Relaxed crystal structures

CsVMoO6 (Imma), relaxed in r2SCAN:
{"group": "Imma", "cell": {"a": 7.004, "b": 7.249, "c": 10.09}, "sites": [["Cs", "4e", 0, 0.25, 0.6175], ["V", "4c", 0.25, 0.25, 0.25], ["Mo", "4a", 0, 0, 0], ["O", "4e", 0, 0.25, 0.3024], ["O", "4e", 0, 0.25, 0.9351], ["O", "16j", 0.1887, 0.0704, 0.124]]}

BeVO2(AsO4) (P1), relaxed in r2SCAN:
{"group": "P1", "cell": {"a": 5.157, "b": 4.831, "c": 5.482, "alpha": 89.97, "beta": 91.25, "gamma": 120.32}, "sites": [["Be", "1a", 0.458, 0, 0], ["V", "1a", -0.0208, 0.4292, 0.6625], ["As", "1a", 0.5075, 0.5308, 0.2995], ["O", "1a", 0.4182, 0.3015, 0.053], ["O", "1a", 0.7126, 0.1032, 0.787], ["O", "1a", 0.8303, 0.587, 0.4404], ["O", "1a", 0.1496, 0.7071, 0.8753], ["O", "1a", 0.236, 0.34, 0.5136], ["O", "1a", 0.5542, 0.8901, 0.245]]}

BeVO2(AsO4) (Fdd2), relaxed in r2SCAN:
{"group": "Fdd2", "cell": {"a": 7.001, "b": 6.872, "c": 22.654}, "sites": [["Be", "8a", 0, 0, 0], ["V", "8a", 0, 0, 0.3336], ["As", "8a", 0, 0, 0.6769], ["O", "16b", 0.1793, -0.0655, 0.0429], ["O", "16b", 0.1974, -0.0604, 0.3801], ["O", "16b", 0.196, -0.0579, 0.7132]]}

BeVO2(AsO4) (P1), relaxed in r2SCAN:
{"group": "P1", "cell": {"a": 8.751, "b": 4.858, "c": 7.592, "alpha": 90.91, "beta": 112.85, "gamma": 89.76}, "sites": [["Be", "1a", 0.104, 0.865, 0.096], ["V", "1a", 0.8852, 0.3662, 0.9146], ["As", "1a", 0.1061, 0.9047, 0.4928], ["As", "1a", 0.8624, 0.4065, 0.4653], ["V", "1a", 0.3761, 0.8676, 0.9492], ["Be", "1a", 0.6059, 0.3679, 0.0533], ["O", "1a", 0.2539, 0.7392, 0.0499], ["O", "1a", 0.728, 0.2402, 0.9594], ["O", "1a", 0.0345, 0.1322, -0.0356], ["O", "1a", 0.9558, 0.6469, 1.0505], ["O", "1a", 0.169, 0.966, 0.3223], ["O", "1a", 0.8174, 0.4646, 0.6554], ["O", "1a", 0.0548, 0.5599, 0.5062], ["O", "1a", 0.9159, 1.0596, 0.4616], ["O", "1a", 0.2431, 1.0003, 0.7049], ["O", "1a", 0.7172, 0.5047, 0.2682], ["O", "1a", 0.504, 0.6241, 0.9322], ["O", "1a", 0.4811, 0.1404, 0.0709]]}

BeVO2(AsO4) (Cc), relaxed in r2SCAN:
{"group": "Ia", "cell": {"a": 8.498, "b": 5.052, "c": 10.935, "beta": 89.42}, "sites": [["Be", "4a", 0.25, 0.9417, 0], ["V", "4a", 0.0236, 0.2529, 0.169], ["As", "4a", 0.9802, 0.7529, 0.8514], ["O", "4a", 0.9544, 0.0622, 0.296], ["O", "4a", 0.0502, 0.9143, 0.7236], ["O", "4a", 0.1893, 0.1318, 0.1151], ["O", "4a", 0.8048, 0.8701, 0.8893], ["O", "4a", 0.8911, 0.2342, 0.0607], ["O", "4a", 0.1131, 0.7421, 0.9601]]}

BeVO2(AsO4) (P1), relaxed in r2SCAN:
{"group": "P1", "cell": {"a": 8.52, "b": 5.034, "c": 7.441, "alpha": 89.73, "beta": 112.53, "gamma": 90.44}, "sites": [["Be", "1a", 0.104, 0.865, 0.096], ["As", "1a", 0.8998, 0.363, 0.9647], ["V", "1a", 0.1324, 0.8795, 0.5347], ["V", "1a", 0.889, 0.3762, 0.5252], ["As", "1a", 0.4047, 0.8719, 0.9913], ["Be", "1a", 0.6082, 0.3694, 0.0795], ["O", "1a", 0.2526, 0.736, 0.0494], ["O", "1a", 0.7342, 0.2317, 0.9973], ["O", "1a", 0.0467, 0.1387, 0.9806], ["O", "1a", 0.9628, 0.6466, 0.0833], ["O", "1a", 0.1742, 0.9456, 0.3449], ["O", "1a", 0.8249, 0.4536, 0.7131], ["O", "1a", 0.0787, 0.5457, 0.5456], ["O", "1a", 0.9442, 0.0439, 0.5206], ["O", "1a", 0.3054, -0.0322, 0.7384], ["O", "1a", 0.7353, 0.4508, 0.3252], ["O", "1a", 0.5426, 0.6491, 0.9816], ["O", "1a", 0.4778, 0.157, 0.1023]]}
